Relaxed point defects in ReNb3 (Fm-3m)

Each is one defect in a periodic cell, named by the atoms that it adds and removes. Nearby atoms may have rearranged, and its site needn't be the most stable one. Unless it was free, the lattice is the bulk crystal's, which may come from another functional.

One interstitial O atom (Nb12ORe4), relaxed in r2SCAN with the lattice free:
17
Lattice="0.0001 0 -6.4487 6.7224 0 -6.4486 0.0001 -6.4487 -6.4487" pbc="T T T"
Re 6.701 -3.251 -16.101
Nb 5.047 -4.824 -14.449
Re 3.358 -3.251 -12.877
Re 6.701 -0.027 -12.877
Nb 1.683 -4.861 -11.267
Nb 5.047 -4.824 -11.304
Nb 5.047 -1.679 -11.304
Nb 3.364 -3.251 -9.652
Re 3.669 -0.027 -9.652
Nb 6.442 -0.027 -9.652
Nb 1.683 -4.861 -8.037
Nb 5.047 -1.679 -8
Nb 1.683 -1.642 -8.037
Nb 0.036 -3.251 -6.428
Nb 3.364 -0.027 -6.428
Nb 1.683 -1.642 -4.819
O 1.689 -0.027 -3.204
